Relaxed structures from a DFT study of atomic H adsorbed on bare rutile TiO2(110)

They can include metastable forms and reference structures, such as a clean host or a free molecule. Learned potentials proposed many of the starting structures, and made any amorphous part.

A slab (H13O78Ti36, net moment 1 μB), relaxed in r2SCAN+rVV10 with the first 54 atoms held:
127
Lattice="10.9719 0 0 3.3121 10.4601 0 0 0 27" pbc="T T F"
H 0.693 0.504 5
H 3.074 2.247 5
H 5.455 3.991 5
H 7.835 5.734 5
H 10.216 7.477 5
H 12.597 9.221 5
H 6.201 1.511 5.433
O 2.484 1.582 5.391
O 4.865 3.325 5.391
H 8.581 3.255 5.433
H 10.962 4.998 5.433
O 7.245 5.068 5.391
H 2.371 6.741 5.433
O 9.626 6.812 5.391
H 4.751 8.485 5.433
O 12.007 8.555 5.391
H 7.132 10.228 5.433
O 3.415 10.299 5.391
O 6.676 0.872 6.001
O 9.057 2.615 6.001
O 11.438 4.358 6.001
O 2.846 6.102 6.001
O 5.227 7.845 6.001
O 7.608 9.588 6.001
Ti 0 0 7.27
Ti 5.486 0 7.27
O 9.032 0.152 7.27
O 4.321 1.591 7.27
Ti 2.381 1.743 7.27
Ti 7.867 1.743 7.27
O 11.413 1.895 7.27
O 6.701 3.335 7.27
Ti 4.761 3.487 7.27
Ti 10.247 3.487 7.27
O 2.821 3.639 7.27
O 9.082 5.078 7.27
Ti 1.656 5.23 7.27
Ti 7.142 5.23 7.27
O 5.202 5.382 7.27
O 11.463 6.821 7.27
Ti 4.037 6.973 7.27
Ti 9.523 6.973 7.27
O 7.583 7.125 7.27
O 2.871 8.565 7.27
Ti 6.417 8.717 7.27
Ti 11.903 8.717 7.27
O 9.963 8.869 7.27
O 5.252 10.308 7.27
O 6.676 0.872 8.538
O 9.057 2.615 8.538
O 11.438 4.358 8.538
O 2.846 6.102 8.538
O 5.227 7.845 8.538
O 7.608 9.588 8.538
O 2.401 1.731 9.307
O 4.78 3.477 9.307
O 7.158 5.222 9.307
O 9.542 6.964 9.307
O 11.922 8.704 9.307
O 3.334 10.446 9.307
O 8.638 0.694 10.55
Ti 1.21 0.863 10.466
Ti 3.589 2.607 10.469
Ti 5.968 4.351 10.466
Ti 8.35 6.095 10.465
Ti 10.731 7.837 10.47
Ti 13.112 9.579 10.465
Ti 6.688 0.862 10.591
O 4.746 1.032 10.562
O 11.024 2.442 10.551
O 7.119 2.771 10.562
O 2.424 4.181 10.553
Ti 11.453 4.35 10.591
O 9.503 4.517 10.561
O 4.808 5.926 10.562
O 11.878 6.254 10.563
O 7.193 7.672 10.561
O 3.29 8 10.572
O 9.576 9.419 10.554
O 5.674 9.746 10.572
Ti 9.071 2.605 10.691
Ti 2.861 6.094 10.674
Ti 5.241 7.836 10.669
Ti 7.62 9.578 10.674
O 7.159 5.221 11.85
O 3.323 10.457 11.85
O 2.4 1.734 11.852
O 4.772 3.483 11.853
O 9.534 6.971 11.853
O 11.92 8.705 11.852
O 6.7 0.869 12.536
O 9.077 2.598 12.548
O 11.443 4.342 12.536
O 5.243 7.833 12.548
O 2.852 6.082 12.55
O 7.634 9.585 12.55
Ti 0.003 0.008 13.637
Ti 2.404 1.724 13.641
Ti 4.769 3.487 13.642
Ti 7.165 5.211 13.636
Ti 9.531 6.974 13.642
Ti 11.926 8.697 13.641
Ti 7.781 1.66 13.888
Ti 10.364 3.551 13.888
O 9.067 0.107 13.957
O 4.309 1.621 13.973
O 11.456 1.856 13.957
O 6.691 3.358 13.965
O 2.865 3.59 13.976
O 9.074 5.103 13.965
Ti 1.712 5.25 14.012
O 5.252 5.332 13.977
O 11.449 6.85 13.973
Ti 4.066 6.976 14.008
O 7.627 7.071 13.977
O 2.858 8.601 13.973
Ti 6.417 8.698 14.008
O 10.008 8.82 13.976
O 5.232 10.34 13.973
Ti 8.773 10.421 14.012
O 6.697 0.869 15.068
O 9.08 2.595 15.111
O 11.445 4.346 15.068
O 2.87 6.1 15.094
O 5.242 7.836 15.092
O 7.613 9.573 15.094
H 8.961 2.758 16.049

A slab (H13O78Ti36, net moment 1 μB), relaxed in r2SCAN+rVV10 with the first 54 atoms held:
127
Lattice="10.9719 0 0 3.3121 10.4601 0 0 0 27" pbc="T T F"
H 0.693 0.504 5
H 3.074 2.247 5
H 5.455 3.991 5
H 7.835 5.734 5
H 10.216 7.477 5
H 12.597 9.221 5
H 6.201 1.511 5.433
O 2.484 1.582 5.391
O 4.865 3.325 5.391
H 8.581 3.255 5.433
H 10.962 4.998 5.433
O 7.245 5.068 5.391
H 2.371 6.741 5.433
O 9.626 6.812 5.391
H 4.751 8.485 5.433
O 12.007 8.555 5.391
H 7.132 10.228 5.433
O 3.415 10.299 5.391
O 6.676 0.872 6.001
O 9.057 2.615 6.001
O 11.438 4.358 6.001
O 2.846 6.102 6.001
O 5.227 7.845 6.001
O 7.608 9.588 6.001
Ti 0 0 7.27
Ti 5.486 0 7.27
O 9.032 0.152 7.27
O 4.321 1.591 7.27
Ti 2.381 1.743 7.27
Ti 7.867 1.743 7.27
O 11.413 1.895 7.27
O 6.701 3.335 7.27
Ti 4.761 3.487 7.27
Ti 10.247 3.487 7.27
O 2.821 3.639 7.27
O 9.082 5.078 7.27
Ti 1.656 5.23 7.27
Ti 7.142 5.23 7.27
O 5.202 5.382 7.27
O 11.463 6.821 7.27
Ti 4.037 6.973 7.27
Ti 9.523 6.973 7.27
O 7.583 7.125 7.27
O 2.871 8.565 7.27
Ti 6.417 8.717 7.27
Ti 11.903 8.717 7.27
O 9.963 8.869 7.27
O 5.252 10.308 7.27
O 6.676 0.872 8.538
O 9.057 2.615 8.538
O 11.438 4.358 8.538
O 2.846 6.102 8.538
O 5.227 7.845 8.538
O 7.608 9.588 8.538
O 2.402 1.729 9.307
O 4.78 3.475 9.307
O 7.16 5.22 9.307
O 9.543 6.963 9.307
O 11.924 8.702 9.307
O 3.335 10.444 9.307
O 8.64 0.694 10.548
Ti 1.21 0.862 10.466
O 11.024 2.44 10.549
Ti 3.589 2.606 10.469
O 2.425 4.18 10.549
Ti 5.969 4.35 10.466
Ti 8.351 6.094 10.465
Ti 10.732 7.836 10.47
Ti 13.112 9.578 10.465
Ti 6.689 0.86 10.591
O 4.747 1.03 10.566
O 7.118 2.77 10.563
Ti 11.454 4.348 10.591
O 9.505 4.517 10.562
O 4.809 5.925 10.559
O 11.878 6.253 10.566
O 7.193 7.671 10.559
O 3.29 7.999 10.574
O 9.577 9.417 10.55
O 5.675 9.745 10.574
Ti 9.071 2.605 10.69
Ti 2.863 6.092 10.674
Ti 5.242 7.834 10.669
Ti 7.621 9.576 10.674
O 7.159 5.221 11.85
O 3.323 10.458 11.85
O 2.397 1.736 11.853
O 4.77 3.484 11.852
O 9.534 6.973 11.852
O 11.919 8.708 11.853
O 6.708 0.859 12.535
O 9.073 2.603 12.548
O 11.451 4.332 12.535
O 5.247 7.828 12.548
O 2.857 6.076 12.55
O 7.639 9.578 12.55
Ti 2.406 1.722 13.642
Ti 4.771 3.485 13.641
Ti 7.172 5.201 13.637
Ti 9.533 6.972 13.641
Ti 11.928 8.695 13.642
Ti 3.322 10.458 13.636
Ti 7.784 1.656 13.887
O 6.693 3.35 13.95
Ti 10.366 3.547 13.888
O 9.075 0.104 13.973
O 4.311 1.616 13.969
O 11.457 1.848 13.974
O 2.868 3.585 13.98
O 9.081 5.099 13.95
Ti 1.715 5.246 14.012
O 5.256 5.326 13.98
O 11.453 6.846 13.969
Ti 4.071 6.969 14.008
O 7.631 7.065 13.98
O 2.862 8.595 13.969
Ti 6.422 8.691 14.008
O 10.011 8.816 13.979
O 5.237 10.335 13.969
Ti 8.776 10.417 14.013
O 6.701 0.863 15.067
O 9.064 2.616 15.111
O 11.449 4.34 15.067
O 2.873 6.097 15.094
O 5.244 7.833 15.091
O 7.616 9.569 15.094
H 9.209 2.418 16.039
